Relaxed structures: Fm-3m PbTe(111) on F-43m GaAs(111)A

6 cells of PbTe(111) on 8 of GaAs(111)A, with [1-21] along [10-1]; the film is strained by +0.2% and +0.2% in the plane and −0.3% along its normal. The learned potential PET-MAD placed the film on the substrate, for up to three pairs of terminations. DFT then relaxed up to 6 Å on each side of the interface, with the rest of the substrate held and the rest of the film rigid, and the same atoms of each slab alone.

The interface (56 As, 56 Ga, 36 Pb and 36 Te atoms), relaxed in r2SCAN+rVV10:
184
Lattice="7.9899 0 0 0 13.8389 0 0 0 60.48" pbc="T T F"
Ga 0 0.002 7.891
Ga 3.995 6.921 7.891
As 4 2.304 8.757
As 0.005 9.223 8.757
As 0.001 2.205 9.181
As 2.091 5.816 9.178
As 5.91 5.815 9.172
As 3.996 9.124 9.181
As 1.915 12.734 9.172
As 6.086 12.735 9.178
Ga 3.998 0.146 9.839
Ga 2.131 3.382 9.833
Ga 5.864 3.388 9.838
Ga 0.003 7.066 9.839
Ga 1.869 10.307 9.838
Ga 6.126 10.302 9.833
Ga 0.01 0 10.4
Ga 4.005 6.919 10.4
As 1.994 3.462 12.362
As 5.997 3.462 12.367
As 0.002 6.913 12.366
As 2.002 10.381 12.367
As 5.989 10.381 12.362
As 3.997 13.833 12.366
As 0.001 0.001 12.701
As 3.996 6.92 12.701
Ga 1.998 1.153 13.255
Ga 5.992 1.153 13.255
Ga 0 4.613 13.255
Ga 3.995 4.613 13.255
Ga 1.998 8.073 13.255
Ga 5.992 8.073 13.255
Ga 0 11.532 13.255
Ga 3.995 11.532 13.255
As 1.998 1.153 15.701
As 5.992 1.153 15.701
As 0 4.613 15.701
As 3.995 4.613 15.701
As 1.998 8.073 15.701
As 5.992 8.073 15.701
As 0 11.532 15.701
As 3.995 11.532 15.701
Ga 0 2.307 16.517
Ga 3.995 2.307 16.517
Ga 1.998 5.766 16.517
Ga 5.992 5.766 16.517
Ga 0 9.226 16.517
Ga 3.995 9.226 16.517
Ga 1.998 12.686 16.517
Ga 5.992 12.686 16.517
As 0 2.307 18.963
As 3.995 2.307 18.963
As 1.998 5.766 18.963
As 5.992 5.766 18.963
As 0 9.226 18.963
As 3.995 9.226 18.963
As 1.998 12.686 18.963
As 5.992 12.686 18.963
Ga 0 0 19.779
Ga 3.995 0 19.779
Ga 1.998 3.46 19.779
Ga 5.992 3.46 19.779
Ga 0 6.919 19.779
Ga 3.995 6.919 19.779
Ga 1.998 10.379 19.779
Ga 5.992 10.379 19.779
As 0 0 22.225
As 3.995 0 22.225
As 1.998 3.46 22.225
As 5.992 3.46 22.225
As 0 6.919 22.225
As 3.995 6.919 22.225
As 1.998 10.379 22.225
As 5.992 10.379 22.225
Ga 1.998 1.153 23.041
Ga 5.992 1.153 23.041
Ga 0 4.613 23.041
Ga 3.995 4.613 23.041
Ga 1.998 8.073 23.041
Ga 5.992 8.073 23.041
Ga 0 11.532 23.041
Ga 3.995 11.532 23.041
As 2.027 1.168 25.46
As 6.008 1.19 25.5
As 0.003 4.612 25.491
As 3.95 4.608 25.499
As 5.997 8.012 25.489
As 2.008 8.101 25.503
As 4.029 11.521 25.479
As 7.954 11.524 25.484
Ga 2.002 12.684 26.161
Ga 0.049 2.307 26.313
Ga 5.965 5.696 26.328
Ga 1.969 5.803 26.338
Ga 4.048 9.213 26.324
Ga 7.96 9.206 26.305
Ga 5.986 12.735 26.327
Ga 4.002 2.312 26.356
As 1.817 12.741 28.563
As 0.115 2.334 28.761
As 3.987 2.276 28.825
As 5.891 5.675 28.765
As 1.987 5.874 28.784
As 4.108 9.17 28.803
As 7.934 9.173 28.789
As 5.958 12.812 28.779
Ga 2.063 10.38 28.915
Ga 6.001 10.534 29.548
Ga 3.827 13.738 29.485
Ga 6.069 3.373 29.555
Ga 2.048 3.591 29.56
Ga 7.873 6.792 29.583
Pb 7.913 0.139 30.411
Pb 3.998 6.863 30.468
Pb 1.403 11.203 31.529
Te 6.381 2.495 32.103
Te 2.558 4.139 32.181
Te 7.045 6.694 32.172
Te 6.457 10.883 32.237
Te 3.263 13.549 32.165
Te 2.739 8.91 32.721
Pb 0.044 4.359 33.917
Pb 3.999 2.153 34.04
Pb 0.009 8.779 34.161
Pb 4.075 11.204 34.328
Pb 0.005 13.632 34.342
Pb 4.034 6.54 34.36
Te 1.321 11.358 36.033
Te 1.331 1.965 36.068
Te 5.362 4.31 36.132
Te 1.435 6.589 36.105
Te 5.337 8.855 36.122
Te 5.446 13.576 36.081
Pb 6.697 2.006 37.947
Pb 2.702 4.312 37.947
Pb 6.697 6.619 37.947
Pb 2.702 8.925 37.947
Pb 6.697 11.232 37.947
Pb 2.702 13.538 37.947
Te 4.034 2.006 39.819
Te 0.039 4.312 39.819
Te 4.034 6.619 39.819
Te 0.039 8.925 39.819
Te 4.034 11.232 39.819
Te 0.039 13.538 39.819
Pb 1.371 2.006 41.692
Pb 5.366 4.312 41.692
Pb 1.371 6.619 41.692
Pb 5.366 8.925 41.692
Pb 1.371 11.232 41.692
Pb 5.366 13.538 41.692
Te 6.697 2.006 43.565
Te 2.702 4.312 43.565
Te 6.697 6.619 43.565
Te 2.702 8.925 43.565
Te 6.697 11.232 43.565
Te 2.702 13.538 43.565
Pb 4.034 2.006 45.438
Pb 0.039 4.312 45.438
Pb 4.034 6.619 45.438
Pb 0.039 8.925 45.438
Pb 4.034 11.232 45.438
Pb 0.039 13.538 45.438
Te 1.371 2.006 47.311
Te 5.366 4.312 47.311
Te 1.371 6.619 47.311
Te 5.366 8.925 47.311
Te 1.371 11.232 47.311
Te 5.366 13.538 47.311
Pb 2.746 4.314 49.039
Pb 2.746 8.927 49.039
Pb 2.746 13.54 49.039
Pb 6.773 2.008 49.358
Pb 6.773 6.621 49.358
Pb 6.773 11.234 49.358
Te 4.045 2.006 51.125
Te 0.01 4.312 51.11
Te 4.045 6.619 51.125
Te 0.01 8.925 51.11
Te 4.045 11.232 51.125
Te 0.01 13.538 51.11
Pb 5.442 4.314 52.593
Pb 5.442 8.928 52.593
Pb 5.442 13.54 52.593

The strained slab of Fm-3m PbTe(111) alone (36 Pb and 36 Te atoms), relaxed in r2SCAN+rVV10:
72
Lattice="7.9899 0 0 0 13.8389 0 0 0 35.84" pbc="T T F"
Pb 1.279 1.981 7.125
Pb 1.28 6.594 7.125
Pb 1.28 11.207 7.125
Te 2.729 4.287 8.512
Te 2.729 8.901 8.513
Te 2.729 13.514 8.513
Te 6.688 1.981 8.558
Te 6.689 6.594 8.558
Te 6.689 11.207 8.558
Pb 7.971 4.287 10.28
Pb 7.971 8.9 10.28
Pb 7.971 13.514 10.28
Pb 4.007 1.981 10.593
Pb 4.007 6.594 10.594
Pb 4.006 11.207 10.593
Te 1.389 1.981 12.332
Te 5.368 4.288 12.291
Te 1.389 6.593 12.332
Te 5.368 8.9 12.291
Te 1.389 11.207 12.332
Te 5.368 13.514 12.291
Pb 6.697 1.981 14.181
Pb 2.702 4.287 14.181
Pb 6.697 6.594 14.181
Pb 2.702 8.9 14.181
Pb 6.697 11.207 14.181
Pb 2.702 13.513 14.181
Te 4.033 1.981 16.054
Te 0.038 4.287 16.054
Te 4.033 6.594 16.054
Te 0.038 8.9 16.054
Te 4.033 11.207 16.054
Te 0.038 13.513 16.054
Pb 1.37 1.981 17.927
Pb 5.365 4.287 17.927
Pb 1.37 6.594 17.927
Pb 5.365 8.9 17.927
Pb 1.37 11.207 17.927
Pb 5.365 13.513 17.927
Te 6.697 1.981 19.8
Te 2.702 4.287 19.8
Te 6.697 6.594 19.8
Te 2.702 8.9 19.8
Te 6.697 11.207 19.8
Te 2.702 13.513 19.8
Pb 4.033 1.981 21.673
Pb 0.038 4.287 21.673
Pb 4.033 6.594 21.673
Pb 0.038 8.9 21.673
Pb 4.033 11.207 21.673
Pb 0.038 13.513 21.673
Te 1.37 1.981 23.545
Te 5.365 4.287 23.545
Te 1.37 6.594 23.545
Te 5.365 8.9 23.545
Te 1.37 11.207 23.545
Te 5.365 13.513 23.545
Pb 2.745 4.29 25.274
Pb 2.745 8.902 25.274
Pb 2.745 13.515 25.274
Pb 6.772 1.983 25.593
Pb 6.772 6.596 25.593
Pb 6.772 11.209 25.593
Te 0.009 4.287 27.345
Te 0.009 8.9 27.345
Te 0.009 13.513 27.345
Te 4.045 1.981 27.36
Te 4.045 6.594 27.36
Te 4.045 11.206 27.36
Pb 5.441 4.29 28.828
Pb 5.441 8.902 28.828
Pb 5.441 13.515 28.828

The interface (56 As, 56 Ga, 36 Pb and 36 Te atoms), relaxed in r2SCAN+rVV10:
184
Lattice="7.9899 0 0 0 13.8389 0 0 0 60.48" pbc="T T F"
As 5.997 5.704 7.548
As 2.002 12.624 7.548
As 4.051 2.331 7.551
As 7.944 2.33 7.553
As 3.949 9.249 7.553
As 0.056 9.25 7.551
Ga 0.418 0.232 8.65
Ga 3.59 0.231 8.647
Ga 2.004 2.982 8.647
Ga 5.997 3.459 8.628
Ga 4.413 7.151 8.65
Ga 7.585 7.151 8.647
Ga 5.999 9.901 8.647
Ga 2.002 10.379 8.628
As 2 3.481 11.056
As 5.994 3.458 11.082
As 0.018 6.909 11.06
As 3.98 6.908 11.059
As 1.999 10.378 11.082
As 5.995 10.4 11.056
As 4.013 13.829 11.06
As 7.974 13.827 11.059
Ga 1.998 1.155 11.884
Ga 5.993 1.17 11.88
Ga 4.011 4.605 11.881
Ga 7.975 4.605 11.88
Ga 1.998 8.089 11.88
Ga 5.993 8.075 11.884
Ga 0.016 11.524 11.881
Ga 3.98 11.525 11.88
As 1.998 1.153 14.338
As 5.992 1.153 14.338
As 0 4.613 14.338
As 3.995 4.613 14.338
As 1.998 8.073 14.338
As 5.992 8.073 14.338
As 0 11.532 14.338
As 3.995 11.532 14.338
Ga 0 2.307 15.153
Ga 3.995 2.307 15.153
Ga 1.998 5.766 15.153
Ga 5.992 5.766 15.153
Ga 0 9.226 15.153
Ga 3.995 9.226 15.153
Ga 1.998 12.686 15.153
Ga 5.992 12.686 15.153
As 0 2.307 17.6
As 3.995 2.307 17.6
As 1.998 5.766 17.6
As 5.992 5.766 17.6
As 0 9.226 17.6
As 3.995 9.226 17.6
As 1.998 12.686 17.6
As 5.992 12.686 17.6
Ga 0 0 18.415
Ga 3.995 0 18.415
Ga 1.998 3.46 18.415
Ga 5.992 3.46 18.415
Ga 0 6.919 18.415
Ga 3.995 6.919 18.415
Ga 1.998 10.379 18.415
Ga 5.992 10.379 18.415
As 0 0 20.862
As 3.995 0 20.862
As 1.998 3.46 20.862
As 5.992 3.46 20.862
As 0 6.919 20.862
As 3.995 6.919 20.862
As 1.998 10.379 20.862
As 5.992 10.379 20.862
Ga 1.998 1.153 21.677
Ga 5.992 1.153 21.677
Ga 0 4.613 21.677
Ga 3.995 4.613 21.677
Ga 1.998 8.073 21.677
Ga 5.992 8.073 21.677
Ga 0 11.532 21.677
Ga 3.995 11.532 21.677
As 1.998 1.153 24.123
As 5.992 1.153 24.123
As 0 4.613 24.123
As 3.995 4.613 24.123
As 1.998 8.073 24.123
As 5.992 8.073 24.123
As 0 11.532 24.123
As 3.995 11.532 24.123
Ga 5.992 12.66 24.794
Ga 3.991 2.31 24.921
Ga 7.989 2.311 24.939
Ga 5.987 5.761 24.943
Ga 4.011 9.23 24.94
Ga 2 5.768 24.967
Ga 0 9.229 24.956
Ga 2 12.713 25.078
As 5.997 12.633 27.165
As 4.024 2.279 27.392
As 7.919 2.291 27.425
As 6.047 5.917 27.369
As 0.067 9.17 27.441
As 4.045 9.197 27.423
As 1.985 5.854 27.452
Ga 1.985 3.492 27.742
As 2.027 12.882 27.705
Ga 2.049 10.482 27.844
Ga 5.948 3.63 28.06
Ga 6.066 10.408 28.073
Ga 4.306 0.034 28.443
Ga 7.733 0 28.387
Ga 4.024 6.864 28.404
Ga 0.038 6.926 28.596
As 6.075 0.112 30.252
As 4.111 7.924 30.576
Pb 5.871 2.815 30.786
Pb 6.734 6.573 31.068
Pb 6.51 11.011 31.077
Te 0.078 3.802 32.47
Te 3.766 6.194 32.533
Te 3.972 10.977 32.529
Te 3.86 1.779 32.619
Te 0.073 8.755 32.559
Te 0.184 13.093 32.612
Pb 5.361 13.237 34.209
Pb 5.247 8.641 34.297
Pb 5.406 3.929 34.423
Pb 1.248 1.721 34.494
Pb 1.252 6.438 34.508
Pb 1.303 11.029 34.586
Te 2.649 4.018 36.227
Te 6.634 1.701 36.296
Te 6.623 6.314 36.321
Te 2.686 8.548 36.325
Te 6.631 10.907 36.295
Te 2.712 13.211 36.316
Pb 3.982 1.69 38.153
Pb 7.977 3.997 38.153
Pb 3.982 6.303 38.153
Pb 7.977 8.61 38.153
Pb 3.982 10.916 38.153
Pb 7.977 13.223 38.153
Te 1.319 1.69 40.026
Te 5.314 3.997 40.026
Te 1.319 6.303 40.026
Te 5.314 8.61 40.026
Te 1.319 10.916 40.026
Te 5.314 13.223 40.026
Pb 6.645 1.69 41.899
Pb 2.65 3.997 41.899
Pb 6.645 6.303 41.899
Pb 2.65 8.61 41.899
Pb 6.645 10.916 41.899
Pb 2.65 13.223 41.899
Te 3.982 1.69 43.772
Te 7.977 3.997 43.772
Te 3.982 6.303 43.772
Te 7.977 8.61 43.772
Te 3.982 10.916 43.772
Te 7.977 13.223 43.772
Pb 1.319 1.69 45.645
Pb 5.314 3.997 45.645
Pb 1.319 6.303 45.645
Pb 5.314 8.61 45.645
Pb 1.319 10.916 45.645
Pb 5.314 13.223 45.645
Te 6.645 1.69 47.517
Te 2.65 3.997 47.517
Te 6.645 6.303 47.517
Te 2.65 8.61 47.517
Te 6.645 10.916 47.517
Te 2.65 13.223 47.517
Pb 0.031 3.999 49.246
Pb 0.031 8.612 49.246
Pb 0.031 13.225 49.246
Pb 4.058 1.693 49.565
Pb 4.058 6.306 49.565
Pb 4.058 10.919 49.565
Te 1.33 1.69 51.332
Te 5.284 3.997 51.317
Te 1.33 6.303 51.332
Te 5.284 8.61 51.317
Te 1.33 10.916 51.332
Te 5.284 13.223 51.317
Pb 2.727 3.999 52.8
Pb 2.727 8.612 52.8
Pb 2.727 13.225 52.8
